Relaxed structures from a DFT study of these cases:
- Mo(CO)6 adsorbed on a full inhibitor layer of pyrrole (bound by pyrrole → C4H4N* + ½ H2; 4.6 per nm²) on bare Mo(110)
- the reaction [C4H4N]* + Mo(CO)6 → [C4H4N]Mo(CO)5* + CO at a full inhibitor layer of pyrrole (bound by pyrrole → C4H4N* + ½ H2; 4.6 per nm²) on bare Mo(110)
- the reaction Mo(CO)6 → Mo(CO)5* + CO* at a full inhibitor layer of pyrrole (bound by pyrrole → C4H4N* + ½ H2; 4.6 per nm²) on bare Mo(110)
- Mo(CO)6 adsorbed on a full inhibitor layer of pyrrole (bound by pyrrole → C4H4N* + ½ H2; 4.6 per nm²), less one molecule per cell, on bare Mo(110)

They can include metastable forms and reference structures, such as a clean host or a free molecule. Learned potentials proposed many of the starting structures, and made any amorphous part.

A slab (C30H24Mo89N6O6), relaxed in r2SCAN+rVV10 with the first 44 atoms held:
155
Lattice="12.9631 0 0 -6.1003 11.8623 0 0 0 27.5" pbc="T T F"
Mo 6.482 0 6
Mo 9.15 0.539 6
Mo 11.819 1.078 6
Mo 1.525 1.618 6
Mo 4.194 2.157 6
Mo 6.863 2.696 6
Mo 9.532 3.235 6
Mo -0.762 3.774 6
Mo 1.906 4.314 6
Mo 4.575 4.853 6
Mo 7.244 5.392 6
Mo -3.05 5.931 6
Mo -0.381 6.47 6
Mo 2.288 7.01 6
Mo 4.957 7.549 6
Mo 7.625 8.088 6
Mo -2.669 8.627 6
Mo 0 9.166 6
Mo 2.669 9.706 6
Mo 5.338 10.245 6
Mo -4.957 10.784 6
Mo -2.288 11.323 6
Mo 0 0 8.223
Mo 2.669 0.539 8.223
Mo 5.338 1.078 8.223
Mo 8.007 1.618 8.223
Mo 10.676 2.157 8.223
Mo 0.381 2.696 8.223
Mo 3.05 3.235 8.223
Mo 5.719 3.774 8.223
Mo 8.388 4.314 8.223
Mo -1.906 4.853 8.223
Mo 0.763 5.392 8.223
Mo 3.431 5.931 8.223
Mo 6.1 6.47 8.223
Mo 8.769 7.01 8.223
Mo -1.525 7.549 8.223
Mo 1.144 8.088 8.223
Mo 3.813 8.627 8.223
Mo 6.482 9.166 8.223
Mo -3.813 9.706 8.223
Mo -1.144 10.245 8.223
Mo 1.525 10.784 8.223
Mo 4.194 11.323 8.223
Mo 9.134 0.52 10.423
Mo 4.192 2.144 10.411
Mo 9.916 5.912 10.416
Mo -0.431 6.48 10.428
Mo 7.633 8.099 10.449
Mo 0.009 9.173 10.384
Mo 5.319 10.256 10.398
Mo 0.4 11.821 10.38
Mo 11.825 1.102 10.47
Mo 1.519 1.633 10.478
Mo 6.858 2.697 10.451
Mo 9.545 3.257 10.476
Mo -0.74 3.798 10.499
Mo 1.911 4.311 10.488
Mo 4.581 4.856 10.476
Mo 7.249 5.387 10.455
Mo 2.298 7.009 10.457
Mo 4.94 7.543 10.482
Mo -2.674 8.646 10.459
Mo 2.688 9.694 10.492
Mo -4.937 10.802 10.481
Mo -2.319 11.307 10.48
Mo 7.929 1.588 12.544
Mo 10.585 2.099 12.504
Mo -1.531 7.572 12.52
Mo 6.459 9.194 12.518
Mo 12.866 0 12.559
Mo 5.293 1.078 12.586
Mo 3.154 3.172 12.614
Mo 5.825 3.74 12.619
Mo 8.334 4.342 12.634
Mo 0.789 5.525 12.586
Mo 8.774 7.045 12.552
Mo 1.075 8.08 12.592
Mo -1.157 10.237 12.554
Mo 1.479 10.776 12.619
Mo 2.673 0.503 12.74
Mo 6.134 6.482 12.717
Mo 3.85 8.592 12.681
Mo 4.175 11.342 12.698
Mo 3.443 5.987 12.751
Mo -2.022 4.861 12.903
Mo -3.896 9.665 12.876
Mo 0.629 2.769 13.134
C 1.915 4.346 13.963
C 4.358 1.701 14.217
C 0.376 1.257 14.318
H -1.081 11.037 14.302
H 8.713 2.011 14.438
N 7.241 3.612 14.449
O 3.237 4.47 14.36
H 1.349 8.88 14.433
N -0.717 3.839 14.467
N 3.095 7.596 14.54
H 1.563 11.821 14.478
C 10.953 3.371 14.65
C 6.134 8.355 14.611
C 7.389 9.12 14.63
C -1.997 10.346 14.625
N -3.224 11.073 14.609
C 7.798 6.818 14.652
N 6.407 6.974 14.718
C 8.484 8.119 14.665
H 10.787 2.286 14.772
C 7.734 2.354 14.844
C -0.714 5.191 14.783
C 1.714 7.853 14.755
N 3.642 11.247 14.754
O -0.096 0.328 14.943
H 0.213 5.732 14.925
C 2.266 11.098 14.949
C 10.136 4.436 15.126
C -2.002 5.583 15.196
H 8.195 5.969 15.185
H 5.267 8.72 15.15
H 7.421 10.015 15.23
H -3.635 8.26 15.335
O 3.992 1.909 15.354
H 5.941 4.989 15.446
C 6.481 4.06 15.515
H 9.14 4.325 15.517
H -2.267 6.554 15.586
C 3.541 6.993 15.687
H 4.553 6.625 15.755
C -1.784 9.879 15.943
C 4.244 10.794 15.886
C -3.691 11.06 15.897
Mo 2.225 3.223 16.005
H 5.317 10.797 15.976
C 1.379 7.45 16.052
C 7.35 2.091 16.153
C 2.038 10.591 16.228
H -4.61 11.542 16.168
H -0.909 9.338 16.269
H 0.421 7.577 16.532
C 6.54 3.159 16.562
C 2.525 6.894 16.624
H 7.652 1.236 16.737
C -2.846 10.337 16.725
H 1.071 10.444 16.684
C 3.294 10.391 16.817
C 0.904 4.301 16.893
C 1.375 1.93 17.171
H 6.033 3.265 17.507
C 3.288 3.827 17.505
O 0.151 4.882 17.57
H 2.619 6.469 17.61
H 3.496 10.014 17.807
H -2.996 10.184 17.784
O 0.815 1.214 17.893
O 3.87 4.259 18.411
